Relaxed structures: P21/c MoO2(100) on R-3 CaPtF6(01-12)

1 cell of MoO2(100) on 1 of CaPtF6(01-12), with [010] along [2-1-10]; the film is strained by +4.2% and +2.5% in the plane and −2.4% along its normal. The learned potential PET-MAD placed the film on the substrate, for up to three pairs of terminations. DFT then relaxed up to 6 Å on each side of the interface, with the rest of the substrate held and the rest of the film rigid, and the same atoms of each slab alone.

The interface (5 Ca, 30 F, 12 Mo, 24 O and 5 Pt atoms), relaxed in r2SCAN+rVV10:
76
Lattice="5.0675 0 0 0 5.7775 0 0 0 46.08" pbc="T T F"
F 3.464 0.218 6.888
F 1.885 3.914 7.906
F 1.065 0.809 7.957
Pt 2.625 5.602 8.552
Ca 0.141 2.684 8.681
F 4.182 4.605 9.135
F 3.348 1.51 9.196
F 1.783 5.184 10.292
F 0.885 2.327 10.714
F 3.521 2.965 11.747
F 4.359 0.303 11.787
Pt 0 1.999 12.413
Ca 2.534 4.888 12.413
F 0.708 3.704 13.032
F 1.564 1.044 13.073
F 4.212 1.666 14.131
F 3.389 4.555 14.481
F 0.97 5.176 15.538
F 1.825 2.516 15.579
Ca 0 1.333 16.198
Pt 2.534 4.221 16.198
F 3.242 0.149 16.816
F 4.098 3.267 16.857
F 1.678 3.888 17.915
F 0.856 1 18.265
F 3.504 1.621 19.323
F 4.359 4.739 19.363
Pt 5.065 0.662 19.962
Ca 2.558 3.544 20.004
F 0.683 2.384 20.555
F 1.547 5.455 20.561
F 4.212 0.311 21.666
F 3.058 3.692 22.263
F 1.639 1.019 22.761
F 0.587 3.553 23.421
Pt 2.253 2.617 23.748
Ca 4.982 5.603 23.76
F 3.896 1.668 24.055
F 2.773 4.298 24.895
F 1.5 1.325 25.179
O 4.703 5.54 26.294
O 4.434 2.66 26.419
Mo 0.589 1.451 27
Mo 3.44 4.315 26.989
O 2.193 0.086 27.496
O 1.865 2.987 27.484
O 4.731 1.028 28.646
O 4.412 3.93 28.627
Mo 3.227 5.492 29.13
Mo 0.833 2.613 29.156
O 2.288 1.457 29.859
O 1.786 4.336 29.857
O 4.827 2.692 30.928
O 4.304 5.579 30.928
Mo 3.341 1.532 31.647
Mo 0.722 4.42 31.645
O 1.88 0.219 32.188
O 2.177 3.106 32.189
O 4.423 1.131 33.261
O 4.707 4.018 33.26
Mo 3.256 2.695 33.802
Mo 0.809 5.581 33.804
O 2.291 4.42 34.547
O 1.768 1.531 34.551
O 4.328 2.779 35.608
O 4.802 5.667 35.607
Mo 0.679 1.602 36.308
Mo 3.386 4.492 36.308
O 2.191 0.306 36.829
O 1.869 3.197 36.825
O 4.711 1.247 38.009
O 4.418 4.135 38.004
Mo 0.95 2.8 38.431
Mo 3.115 5.691 38.433
O 2.132 1.525 39.112
O 1.933 4.411 39.114

The strained slab of P21/c MoO2(100) alone (12 Mo and 24 O atoms), relaxed in r2SCAN+rVV10:
36
Lattice="5.0675 0 0 0 5.7775 0 0 0 25.92" pbc="T T F"
O 4.485 2.667 6.578
O 4.697 5.556 6.578
Mo 0.616 1.462 7.284
Mo 3.499 4.351 7.284
O 2.215 0.104 7.684
O 1.9 2.993 7.684
O 4.754 1.024 8.878
O 4.429 3.913 8.878
Mo 0.872 2.62 9.39
Mo 3.243 5.509 9.39
O 2.31 1.444 10.085
O 1.804 4.333 10.084
O 4.858 2.685 11.155
O 4.324 5.574 11.155
Mo 3.367 1.529 11.883
Mo 0.748 4.416 11.881
O 1.907 0.215 12.424
O 2.204 3.102 12.425
O 4.449 1.127 13.497
O 4.733 4.014 13.496
Mo 3.282 2.692 14.038
Mo 0.835 5.578 14.04
O 1.795 1.527 14.787
O 2.317 4.416 14.783
O 4.354 2.775 15.844
O 4.828 5.663 15.843
Mo 0.705 1.598 16.544
Mo 3.412 4.488 16.544
O 2.217 0.302 17.065
O 1.896 3.193 17.061
O 4.737 1.243 18.245
O 4.444 4.132 18.24
Mo 0.976 2.796 18.668
Mo 3.141 5.687 18.669
O 2.158 1.522 19.348
O 1.959 4.407 19.35
